Relaxed structures from a DFT study of a 4-layer stack of WS2 in AbA BcB CbC AcA stacking; sites lettered from the bottom, anions in capitals

They can include metastable forms, forms that only their symmetry keeps from distorting, and reference structures, such as a clean host or a free molecule. Many lattices were held, and may come from another functional.

A free-standing sheet (8 S and 4 W atoms), relaxed in r2SCAN+rVV10:
12
Lattice="2.7482 -1.5867 0 2.7482 1.5867 0 0 0 37" pbc="T T F"
S 0 0 7.547
W 1.832 0 9.112
S 0 0 10.677
S 1.832 0 13.806
W 3.664 0 15.37
S 1.832 0 16.936
S 3.664 0 20.064
W 1.832 0 21.63
S 3.664 0 23.194
S 0 0 26.323
W 3.664 0 27.888
S 0 0 29.453

A free-standing sheet (8 S and 4 W atoms), relaxed in rev-vdW-DF2:
12
Lattice="2.7455 -1.5851 0 2.7455 1.5851 0 0 0 37" pbc="T T F"
S 0 0 7.604
W 1.83 0 9.183
S 0 0 10.762
S 1.83 0 13.814
W 3.661 0 15.392
S 1.83 0 16.973
S 3.661 0 20.027
W 1.83 0 21.608
S 3.661 0 23.186
S 0 0 26.238
W 3.661 0 27.817
S 0 0 29.396

A free-standing sheet (8 S and 4 W atoms), relaxed in optB86b-vdW:
12
Lattice="2.7439 -1.5842 0 2.7439 1.5842 0 0 0 37" pbc="T T F"
S 0 0 7.579
W 1.829 0 9.158
S 0 0 10.738
S 1.829 0 13.804
W 3.659 0 15.384
S 1.829 0 16.964
S 3.659 0 20.036
W 1.829 0 21.616
S 3.659 0 23.196
S 0 0 26.262
W 3.659 0 27.842
S 0 0 29.421

A free-standing sheet (8 S and 4 W atoms), relaxed in LDA:
12
Lattice="2.7114 -1.5654 0 2.7114 1.5654 0 0 0 37" pbc="T T F"
S 0 0 7.827
W 1.808 0 9.392
S 0 0 10.958
S 1.808 0 13.895
W 3.615 0 15.46
S 1.808 0 17.028
S 3.615 0 19.972
W 1.808 0 21.54
S 3.615 0 23.105
S 0 0 26.042
W 3.615 0 27.608
S 0 0 29.173
